Relaxed structures from a DFT study of CH3C(CH)CH2 adsorbed on Si-terminated Mo3Si(110)

They can include metastable forms and reference structures, such as a clean host or a free molecule. Learned potentials proposed many of the starting structures, and made any amorphous part.

A slab (C4H6Mo48Si24), relaxed in rev-vdW-DF2 with the first 32 atoms held:
82
Lattice="11.9807 0 0 -3.9936 11.2955 0 0 0 25" pbc="T T F"
Si 5.99 0 6
Si 9.984 1.412 6
Si 1.997 2.824 6
Si 5.99 4.236 6
Si -1.997 5.648 6
Si 1.997 7.06 6
Si 5.99 8.472 6
Si -1.997 9.884 6
Mo 0.499 0.706 6.865
Mo 3.494 0.706 6.865
Mo -0.499 3.53 6.865
Mo 8.486 3.53 6.865
Mo 4.493 6.354 6.865
Mo 7.488 6.354 6.865
Mo 0.499 9.178 6.865
Mo 3.494 9.178 6.865
Mo 7.987 0.706 7.729
Mo 5.99 2.118 7.729
Mo 3.994 3.53 7.729
Mo 1.997 4.942 7.729
Mo 0 6.354 7.729
Mo -1.997 7.766 7.729
Mo 7.987 9.178 7.729
Mo 5.99 10.589 7.729
Mo 1.498 2.118 8.594
Mo 10.483 2.118 8.594
Mo 6.489 4.942 8.594
Mo 9.485 4.942 8.594
Mo 2.496 7.766 8.594
Mo 5.491 7.766 8.594
Mo -1.498 10.589 8.594
Mo 1.498 10.589 8.594
Si 0.013 0.012 9.44
Si 3.991 1.411 9.431
Si 7.984 2.827 9.435
Si -0.008 4.227 9.437
Si 4.01 5.658 9.44
Si 7.979 7.056 9.425
Si 0.01 8.478 9.425
Si 3.981 9.874 9.444
Mo 9.422 0.633 10.315
Mo 5.429 3.443 10.347
Mo 2.559 3.605 10.313
Mo 1.435 6.277 10.317
Mo -1.436 6.442 10.319
Mo -2.559 9.092 10.318
Mo 6.551 9.259 10.319
Mo 6.534 0.778 10.351
Mo 8.005 4.974 11.132
Mo -0.016 10.557 11.121
Mo 2.005 0.709 11.16
Mo 0.002 2.123 11.157
Mo 9.993 3.541 11.159
Mo 6.003 6.373 11.17
Mo 3.995 7.771 11.161
Mo 1.986 9.167 11.176
Mo 4.349 1.936 12.127
Mo 7.598 2.253 12.066
Mo 0.46 4.886 12.109
Mo 3.55 5.02 12.08
Mo 8.442 7.704 12.109
Mo -0.454 7.834 12.107
Mo 4.456 10.513 12.096
Mo 7.533 10.659 12.101
Si 9.948 1.346 12.691
Si 2.029 2.906 12.696
Si 5.961 4.213 12.679
Si -1.95 5.715 12.689
Si 1.957 6.986 12.691
Si 6.038 8.552 12.695
Si -2.042 9.822 12.685
Si 2.067 11.288 12.748
C 5.092 0.872 14.092
H 7.349 2.343 14.115
C 6.432 3.026 14.193
H 4.264 0.303 14.534
C 5.228 2.189 14.529
H 6.725 3.704 15.013
H 4.111 3.808 15.438
C 4.345 2.747 15.614
H 3.401 2.193 15.695
H 4.875 2.682 16.581

A slab (C4H6Mo48Si24), relaxed in rev-vdW-DF2 with the first 32 atoms held:
82
Lattice="11.9807 0 0 -3.9936 11.2955 0 0 0 25" pbc="T T F"
Si 5.99 0 6
Si 9.984 1.412 6
Si 1.997 2.824 6
Si 5.99 4.236 6
Si -1.997 5.648 6
Si 1.997 7.06 6
Si 5.99 8.472 6
Si -1.997 9.884 6
Mo 0.499 0.706 6.865
Mo 3.494 0.706 6.865
Mo -0.499 3.53 6.865
Mo 8.486 3.53 6.865
Mo 4.493 6.354 6.865
Mo 7.488 6.354 6.865
Mo 0.499 9.178 6.865
Mo 3.494 9.178 6.865
Mo 7.987 0.706 7.729
Mo 5.99 2.118 7.729
Mo 3.994 3.53 7.729
Mo 1.997 4.942 7.729
Mo 0 6.354 7.729
Mo -1.997 7.766 7.729
Mo 7.987 9.178 7.729
Mo 5.99 10.589 7.729
Mo 1.498 2.118 8.594
Mo 10.483 2.118 8.594
Mo 6.489 4.942 8.594
Mo 9.485 4.942 8.594
Mo 2.496 7.766 8.594
Mo 5.491 7.766 8.594
Mo -1.498 10.589 8.594
Mo 1.498 10.589 8.594
Si 0.006 0.014 9.428
Si 3.988 1.404 9.438
Si 7.997 2.84 9.441
Si 0.008 4.244 9.429
Si 3.993 5.662 9.444
Si 7.981 7.044 9.44
Si 0.024 8.477 9.442
Si 3.985 9.883 9.424
Mo 9.426 0.626 10.319
Mo 6.553 0.793 10.316
Mo 5.416 3.463 10.321
Mo 2.538 3.615 10.311
Mo -1.421 6.418 10.315
Mo -2.554 9.089 10.31
Mo 6.555 9.266 10.315
Mo 1.452 6.259 10.403
Mo 1.991 0.691 11.137
Mo 4.019 7.8 11.112
Mo 0 2.121 11.153
Mo 9.991 3.542 11.168
Mo 7.98 4.939 11.158
Mo 5.989 6.363 11.166
Mo 2.015 9.213 11.157
Mo 0.003 10.596 11.158
Mo 4.449 2.056 12.102
Mo 7.535 2.194 12.102
Mo 3.548 5.046 12.145
Mo 8.446 7.716 12.109
Mo -0.455 7.852 12.073
Mo 4.451 10.533 12.11
Mo 7.534 10.659 12.095
Mo 0.38 4.738 12.228
Si 2.077 2.832 12.646
Si 6.04 0.083 12.69
Si 9.937 1.353 12.685
Si 5.934 4.179 12.703
Si -1.981 5.734 12.684
Si 1.992 7.157 12.72
Si 6.031 8.54 12.685
Si -2.04 9.825 12.682
C 2.851 6.185 14.088
C 0.751 4.913 14.447
H 3.79 6.544 14.527
C 2.179 5.129 14.707
H 0.18 5.802 14.758
H 0.345 4.021 14.949
H 2.613 3.248 15.675
C 2.85 4.318 15.778
H 3.942 4.441 15.776
H 2.45 4.637 16.757

A slab (C4H6Mo48Si24), relaxed in rev-vdW-DF2 with the first 32 atoms held:
82
Lattice="11.9807 0 0 -3.9936 11.2955 0 0 0 25" pbc="T T F"
Si 5.99 0 6
Si 9.984 1.412 6
Si 1.997 2.824 6
Si 5.99 4.236 6
Si -1.997 5.648 6
Si 1.997 7.06 6
Si 5.99 8.472 6
Si -1.997 9.884 6
Mo 0.499 0.706 6.865
Mo 3.494 0.706 6.865
Mo -0.499 3.53 6.865
Mo 8.486 3.53 6.865
Mo 4.493 6.354 6.865
Mo 7.488 6.354 6.865
Mo 0.499 9.178 6.865
Mo 3.494 9.178 6.865
Mo 7.987 0.706 7.729
Mo 5.99 2.118 7.729
Mo 3.994 3.53 7.729
Mo 1.997 4.942 7.729
Mo 0 6.354 7.729
Mo -1.997 7.766 7.729
Mo 7.987 9.178 7.729
Mo 5.99 10.589 7.729
Mo 1.498 2.118 8.594
Mo 10.483 2.118 8.594
Mo 6.489 4.942 8.594
Mo 9.485 4.942 8.594
Mo 2.496 7.766 8.594
Mo 5.491 7.766 8.594
Mo -1.498 10.589 8.594
Mo 1.498 10.589 8.594
Si 3.978 1.398 9.443
Si 7.986 2.843 9.44
Si -0.002 4.22 9.443
Si 3.99 5.655 9.439
Si 7.982 7.051 9.429
Si 0.015 8.481 9.441
Si 3.984 9.872 9.433
Si 7.987 11.293 9.419
Mo 9.423 0.614 10.311
Mo 6.525 0.807 10.319
Mo 5.381 3.48 10.322
Mo 2.552 3.599 10.346
Mo 1.468 6.259 10.321
Mo -1.421 6.432 10.321
Mo -2.553 9.086 10.321
Mo 6.548 9.254 10.323
Mo 1.979 0.642 11.137
Mo -0.019 2.082 11.137
Mo 8.024 4.964 11.15
Mo 2.012 9.194 11.147
Mo 9.994 3.525 11.159
Mo 5.997 6.357 11.17
Mo 4 7.75 11.171
Mo 0.009 10.584 11.169
Mo 7.556 2.196 12.085
Mo 0.476 4.863 12.099
Mo 8.451 7.689 12.107
Mo -0.423 7.841 12.104
Mo 4.446 10.53 12.109
Mo 7.536 10.643 12.105
Mo 4.421 2.051 12.177
Mo 3.527 5.004 12.328
Si 6.027 4.171 12.614
Si 6.043 0.077 12.702
Si 9.943 1.336 12.686
Si 1.945 2.673 12.675
Si -1.91 5.707 12.696
Si 1.962 7.063 12.683
Si 6.037 8.529 12.694
Si -2.036 9.788 12.698
C 2.014 4.053 13.911
C 4.449 3.655 14.133
H 4.245 2.52 14.169
H 1.119 4.514 14.386
C 3.272 4.466 14.474
H 5.284 3.812 14.835
C 3.366 5.455 15.605
H 4.317 6.008 15.572
H 2.547 6.187 15.555
H 3.307 4.935 16.578

A slab (C4H6Mo48Si24), relaxed in rev-vdW-DF2 with the first 32 atoms held:
82
Lattice="11.9807 0 0 -3.9936 11.2955 0 0 0 25" pbc="T T F"
Si 5.99 0 6
Si 9.984 1.412 6
Si 1.997 2.824 6
Si 5.99 4.236 6
Si -1.997 5.648 6
Si 1.997 7.06 6
Si 5.99 8.472 6
Si -1.997 9.884 6
Mo 0.499 0.706 6.865
Mo 3.494 0.706 6.865
Mo -0.499 3.53 6.865
Mo 8.486 3.53 6.865
Mo 4.493 6.354 6.865
Mo 7.488 6.354 6.865
Mo 0.499 9.178 6.865
Mo 3.494 9.178 6.865
Mo 7.987 0.706 7.729
Mo 5.99 2.118 7.729
Mo 3.994 3.53 7.729
Mo 1.997 4.942 7.729
Mo 0 6.354 7.729
Mo -1.997 7.766 7.729
Mo 7.987 9.178 7.729
Mo 5.99 10.589 7.729
Mo 1.498 2.118 8.594
Mo 10.483 2.118 8.594
Mo 6.489 4.942 8.594
Mo 9.485 4.942 8.594
Mo 2.496 7.766 8.594
Mo 5.491 7.766 8.594
Mo -1.498 10.589 8.594
Mo 1.498 10.589 8.594
Si 0.018 0.018 9.443
Si 3.983 1.4 9.444
Si 7.993 2.834 9.426
Si 0.008 4.237 9.43
Si 3.992 5.668 9.435
Si 7.987 7.048 9.436
Si 0.023 8.479 9.437
Si 3.986 9.884 9.427
Mo 9.429 0.628 10.32
Mo 6.548 0.792 10.321
Mo 5.423 3.452 10.323
Mo 2.543 3.612 10.312
Mo -1.413 6.423 10.308
Mo -2.526 9.081 10.319
Mo 6.556 9.272 10.307
Mo 1.437 6.264 10.399
Mo 7.965 4.927 11.149
Mo 4.022 7.795 11.124
Mo 1.995 0.702 11.16
Mo 0.007 2.142 11.175
Mo 9.978 3.531 11.151
Mo 5.998 6.363 11.153
Mo 2.003 9.206 11.153
Mo -0.006 10.594 11.178
Mo 4.439 2.055 12.122
Mo 7.536 2.187 12.105
Mo 3.576 5.015 12.054
Mo 8.426 7.701 12.09
Mo 4.451 10.536 12.108
Mo 7.537 10.649 12.105
Mo 0.361 4.836 12.249
Mo -0.407 7.816 12.164
Si 6.038 0.084 12.696
Si 9.946 1.355 12.688
Si 2.057 2.89 12.691
Si 5.94 4.167 12.69
Si 9.953 5.722 12.651
Si 2.091 7.165 12.698
Si 6.031 8.549 12.682
Si -2.037 9.801 12.703
C -0.434 6.389 13.862
C 0.703 5.558 14.32
C 2.033 6.291 14.394
H 2.872 5.572 14.544
H -1.231 6.435 14.634
H 2.094 7.012 15.235
H -0.478 3.993 15.272
C 0.433 4.584 15.452
H 1.272 3.883 15.581
H 0.303 5.131 16.406

A slab (C4H6Mo48Si24), relaxed in rev-vdW-DF2 with the first 32 atoms held:
82
Lattice="11.9807 0 0 -3.9936 11.2955 0 0 0 25" pbc="T T F"
Si 5.99 0 6
Si 9.984 1.412 6
Si 1.997 2.824 6
Si 5.99 4.236 6
Si -1.997 5.648 6
Si 1.997 7.06 6
Si 5.99 8.472 6
Si -1.997 9.884 6
Mo 0.499 0.706 6.865
Mo 3.494 0.706 6.865
Mo -0.499 3.53 6.865
Mo 8.486 3.53 6.865
Mo 4.493 6.354 6.865
Mo 7.488 6.354 6.865
Mo 0.499 9.178 6.865
Mo 3.494 9.178 6.865
Mo 7.987 0.706 7.729
Mo 5.99 2.118 7.729
Mo 3.994 3.53 7.729
Mo 1.997 4.942 7.729
Mo 0 6.354 7.729
Mo -1.997 7.766 7.729
Mo 7.987 9.178 7.729
Mo 5.99 10.589 7.729
Mo 1.498 2.118 8.594
Mo 10.483 2.118 8.594
Mo 6.489 4.942 8.594
Mo 9.485 4.942 8.594
Mo 2.496 7.766 8.594
Mo 5.491 7.766 8.594
Mo -1.498 10.589 8.594
Mo 1.498 10.589 8.594
Si 0.001 0.011 9.422
Si 3.985 1.398 9.431
Si 7.992 2.844 9.447
Si 0.002 4.231 9.438
Si 7.98 7.043 9.436
Si 0.016 8.476 9.436
Si 3.991 9.875 9.431
Si 3.994 5.655 9.462
Mo 9.42 0.63 10.32
Mo 6.554 0.793 10.314
Mo 5.407 3.467 10.308
Mo 2.559 3.609 10.315
Mo -1.435 6.423 10.309
Mo -2.563 9.089 10.312
Mo 6.544 9.264 10.318
Mo 1.481 6.256 10.364
Mo 1.979 0.68 11.136
Mo -0.014 2.113 11.148
Mo 5.984 6.365 11.147
Mo 2.007 9.22 11.149
Mo -0.006 10.591 11.147
Mo 9.979 3.54 11.172
Mo 7.986 4.947 11.17
Mo 4 7.777 11.167
Mo -0.461 7.869 12.049
Mo 4.432 2.03 12.068
Mo 7.526 2.19 12.12
Mo 0.463 4.823 12.125
Mo 8.445 7.702 12.111
Mo 4.447 10.536 12.107
Mo 7.533 10.665 12.092
Mo 3.494 5.04 12.323
Si 2.045 2.805 12.64
Si 6.035 0.086 12.689
Si 9.932 1.356 12.693
Si 5.924 4.161 12.658
Si -1.931 5.724 12.701
Si 1.96 7.202 12.737
Si 6.043 8.541 12.69
Si -2.056 9.821 12.685
C 1.968 5.797 13.951
H 4.601 6.573 14.241
H 0.945 5.451 14.26
C 4.361 5.544 14.518
C 3.027 5.124 14.66
H 5.125 5.029 15.106
H 1.755 3.502 15.356
H 3.501 3.25 15.633
C 2.7 4.003 15.611
H 2.601 4.423 16.627
